Relaxed structures: AgS2

Films of AgS2 with (001) faces were cut to different thicknesses. Each has the bulk's composition, and bare surfaces. The in-plane lattice was held at the bulk's, and all atoms relaxed.

AgS2 (Pa-3), relaxed in vdW-DF-cx (SIESTA):
{"group": "Pa-3", "cell": {"a": 6.157}, "sites": [["Ag", "4a", 0, 0, 0], ["S", "8c", 0.0962, 0.5962, 0.9038]]}

The (001) surface of AgS2 (Pa-3), 6.1 Å film, relaxed in r2SCAN (our DFT code):
12
Lattice="6.196 0 0 0 6.196 0 0 0 17.2165" pbc="T T F"
S 5.565 0.638 6.439
S 3.729 3.736 6.439
Ag 6.134 3.078 7.136
Ag 3.16 6.176 7.136
S 2.488 2.48 7.428
S 0.61 5.578 7.428
S 5.586 2.48 9.788
S 3.708 5.578 9.788
Ag 3.036 3.078 10.08
Ag 0.062 6.176 10.08
S 2.467 0.638 10.777
S 0.631 3.736 10.777

The (001) surface of AgS2 (Pa-3), 6.1 Å film, relaxed in PBEsol (our DFT code):
12
Lattice="6.1032 0 0 0 6.1032 0 0 0 17.2165" pbc="T T F"
S 5.468 0.64 6.462
S 3.687 3.692 6.462
Ag 6.036 3.03 7.176
Ag 3.118 6.082 7.176
S 2.438 2.432 7.458
S 0.613 5.484 7.458
S 5.49 2.432 9.759
S 3.665 5.484 9.759
Ag 2.985 3.03 10.04
Ag 0.067 6.082 10.04
S 2.416 0.64 10.754
S 0.635 3.692 10.754

The (001) surface of AgS2 (Pa-3), 6.1 Å film, relaxed in vdW-DF-cx (SIESTA):
12
Lattice="6.1589 0 0 0 6.1589 0 0 0 17.2165" pbc="T T F"
S 5.536 0.637 6.407
S 3.702 3.717 6.407
Ag 6.081 3.06 7.169
Ag 3.158 6.14 7.169
S 2.462 2.461 7.484
S 0.617 5.541 7.484
S 5.541 2.461 9.733
S 3.697 5.541 9.733
Ag 3.001 3.06 10.048
Ag 0.078 6.14 10.048
S 2.456 0.637 10.81
S 0.623 3.717 10.81

The (001) surface of AgS2 (Pa-3), 9.2 Å film, relaxed in r2SCAN (our DFT code):
18
Lattice="6.196 0 0 0 6.196 0 0 0 20.2679" pbc="T T F"
S 5.586 0.729 6.443
S 3.708 3.827 6.443
Ag 3.151 0.079 7.114
Ag 6.143 3.177 7.114
S 2.523 2.618 7.538
S 0.575 5.716 7.538
S 5.592 2.492 9.612
S 3.702 5.59 9.612
Ag 0 0 10.134
Ag 3.098 3.098 10.134
S 2.494 0.606 10.656
S 0.604 3.704 10.656
S 5.621 0.48 12.729
S 3.673 3.578 12.729
Ag 0.053 3.019 13.154
Ag 3.045 6.117 13.154
S 2.488 2.369 13.825
S 0.61 5.467 13.825

The (001) surface of AgS2 (Pa-3), 9.2 Å film, relaxed in PBEsol (our DFT code):
18
Lattice="6.1032 0 0 0 6.1032 0 0 0 20.2679" pbc="T T F"
S 5.487 0.736 6.486
S 3.668 3.788 6.486
Ag 3.107 0.082 7.169
Ag 6.047 3.133 7.169
S 2.472 2.572 7.579
S 0.58 5.623 7.579
S 5.495 2.442 9.61
S 3.659 5.494 9.61
Ag 0 0 10.134
Ag 3.052 3.052 10.134
S 2.444 0.609 10.658
S 0.608 3.661 10.658
S 5.523 0.48 12.689
S 3.631 3.531 12.689
Ag 0.056 2.97 13.099
Ag 2.996 6.022 13.099
S 2.436 2.315 13.782
S 0.616 5.367 13.782

The (001) surface of AgS2 (Pa-3), 9.2 Å film, relaxed in vdW-DF-cx (SIESTA):
18
Lattice="6.1589 0 0 0 6.1589 0 0 0 20.2679" pbc="T T F"
S 5.553 0.729 6.421
S 3.685 3.809 6.421
Ag 3.141 0.087 7.132
Ag 6.098 3.167 7.132
S 2.49 2.592 7.579
S 0.589 5.671 7.579
S 5.543 2.463 9.593
S 3.695 5.543 9.593
Ag 0 0 10.134
Ag 3.079 3.079 10.134
S 2.464 0.616 10.675
S 0.616 3.696 10.675
S 5.57 0.488 12.689
S 3.669 3.567 12.689
Ag 0.061 2.992 13.136
Ag 3.018 6.072 13.136
S 2.474 2.35 13.847
S 0.606 5.43 13.847

The (001) surface of AgS2 (Pa-3), 12.2 Å film, relaxed in r2SCAN (our DFT code):
24
Lattice="6.196 0 0 0 6.196 0 0 0 23.3194" pbc="T T F"
S 5.576 0.703 6.426
S 3.718 3.801 6.426
Ag 3.15 0.057 7.096
Ag 6.144 3.155 7.096
S 2.51 2.582 7.497
S 0.588 5.68 7.497
S 5.591 2.426 9.599
S 3.703 5.524 9.599
Ag 3.065 3.027 10.08
Ag 0.033 6.125 10.08
S 2.53 0.499 10.727
S 0.568 3.597 10.727
S 5.628 0.499 12.592
S 3.666 3.597 12.592
Ag 6.163 3.027 13.239
Ag 3.131 6.125 13.239
S 2.493 2.426 13.72
S 0.605 5.524 13.72
S 5.608 2.582 15.823
S 3.686 5.68 15.823
Ag 0.052 0.057 16.224
Ag 3.046 3.155 16.224
S 2.478 0.703 16.893
S 0.62 3.801 16.893

The (001) surface of AgS2 (Pa-3), 12.2 Å film, relaxed in PBEsol (our DFT code):
24
Lattice="6.1032 0 0 0 6.1032 0 0 0 23.3194" pbc="T T F"
S 5.478 0.71 6.498
S 3.676 3.762 6.498
Ag 3.108 0.059 7.185
Ag 6.046 3.111 7.185
S 2.457 2.535 7.564
S 0.594 5.587 7.564
S 5.495 2.375 9.619
S 3.66 5.427 9.619
Ag 3.014 2.977 10.101
Ag 0.038 6.028 10.101
S 2.482 0.499 10.755
S 0.569 3.55 10.755
S 5.534 0.499 12.564
S 3.621 3.55 12.564
Ag 6.065 2.977 13.218
Ag 3.089 6.028 13.218
S 2.443 2.375 13.701
S 0.608 5.427 13.701
S 5.509 2.535 15.756
S 3.646 5.587 15.756
Ag 0.057 0.059 16.134
Ag 2.995 3.111 16.134
S 2.427 0.71 16.821
S 0.625 3.762 16.821

The (001) surface of AgS2 (Pa-3), 12.2 Å film, relaxed in vdW-DF-cx (SIESTA):
24
Lattice="6.1589 0 0 0 6.1589 0 0 0 23.3194" pbc="T T F"
S 5.547 0.704 6.417
S 3.692 3.784 6.417
Ag 3.143 0.064 7.135
Ag 6.096 3.143 7.135
S 2.478 2.557 7.552
S 0.601 5.636 7.552
S 5.543 2.396 9.592
S 3.696 5.475 9.592
Ag 3.044 3.004 10.089
Ag 0.036 6.084 10.089
S 2.5 0.513 10.752
S 0.579 3.592 10.752
S 5.58 0.513 12.568
S 3.659 3.592 12.568
Ag 6.123 3.004 13.231
Ag 3.115 6.084 13.231
S 2.463 2.396 13.727
S 0.616 5.475 13.727
S 5.557 2.557 15.767
S 3.681 5.636 15.767
Ag 0.063 0.064 16.185
Ag 3.016 3.143 16.185
S 2.467 0.704 16.902
S 0.612 3.784 16.902

The (001) surface of AgS2 (Pa-3), 15.3 Å film, relaxed in r2SCAN (our DFT code):
30
Lattice="6.196 0 0 0 6.196 0 0 0 26.3709" pbc="T T F"
S 5.575 0.736 6.381
S 3.719 3.834 6.381
Ag 3.149 0.092 7.065
Ag 6.145 3.19 7.065
S 2.512 2.614 7.45
S 0.586 5.712 7.45
S 5.592 2.465 9.583
S 3.702 5.563 9.583
Ag 3.071 3.066 10.06
Ag 0.027 6.164 10.06
S 2.519 0.55 10.695
S 0.579 3.648 10.695
S 5.624 0.572 12.594
S 3.67 3.67 12.594
Ag 3.098 0 13.185
Ag 0 3.098 13.185
S 2.526 2.526 13.777
S 0.572 5.624 13.777
S 5.617 2.548 15.675
S 3.677 5.646 15.675
Ag 6.169 0.032 16.311
Ag 3.125 3.13 16.311
S 2.494 0.633 16.788
S 0.604 3.731 16.788
S 5.61 0.484 18.921
S 3.684 3.582 18.921
Ag 0.051 3.006 19.306
Ag 3.047 6.104 19.306
S 2.477 2.362 19.99
S 0.621 5.46 19.99

The (001) surface of AgS2 (Pa-3), 15.3 Å film, relaxed in PBEsol (our DFT code):
30
Lattice="6.1032 0 0 0 6.1032 0 0 0 26.3709" pbc="T T F"
S 5.477 0.733 6.477
S 3.677 3.785 6.477
Ag 3.107 0.084 7.177
Ag 6.048 3.135 7.177
S 2.46 2.558 7.544
S 0.591 5.61 7.544
S 5.495 2.409 9.628
S 3.66 5.461 9.628
Ag 3.022 3.012 10.106
Ag 0.03 6.063 10.106
S 2.468 0.546 10.743
S 0.584 3.598 10.743
S 5.53 0.573 12.587
S 3.624 3.624 12.587
Ag 3.052 0 13.185
Ag 0 3.052 13.185
S 2.479 2.479 13.784
S 0.573 5.53 13.784
S 5.52 2.505 15.627
S 3.635 5.557 15.627
Ag 6.073 0.04 16.265
Ag 3.081 3.092 16.265
S 2.444 0.643 16.743
S 0.608 3.694 16.743
S 5.512 0.494 18.827
S 3.643 3.545 18.827
Ag 0.055 2.968 19.193
Ag 2.997 6.02 19.193
S 2.426 2.319 19.894
S 0.626 5.37 19.894

The (001) surface of AgS2 (Pa-3), 15.3 Å film, relaxed in vdW-DF-cx (SIESTA):
30
Lattice="6.1589 0 0 0 6.1589 0 0 0 26.3709" pbc="T T F"
S 5.545 0.741 6.389
S 3.694 3.821 6.389
Ag 3.141 0.101 7.117
Ag 6.097 3.181 7.117
S 2.481 2.593 7.525
S 0.598 5.673 7.525
S 5.543 2.437 9.588
S 3.695 5.516 9.588
Ag 3.053 3.046 10.082
Ag 0.027 6.125 10.082
S 2.486 0.565 10.728
S 0.593 3.644 10.728
S 5.575 0.585 12.578
S 3.663 3.664 12.578
Ag 3.079 0 13.185
Ag 0 3.079 13.185
S 2.496 2.495 13.793
S 0.584 5.574 13.793
S 5.566 2.515 15.643
S 3.673 5.594 15.643
Ag 6.132 0.034 16.289
Ag 3.106 3.113 16.289
S 2.464 0.642 16.783
S 0.616 3.722 16.783
S 5.56 0.486 18.846
S 3.678 3.565 18.846
Ag 0.062 2.978 19.254
Ag 3.018 6.058 19.254
S 2.465 2.338 19.982
S 0.614 5.418 19.982
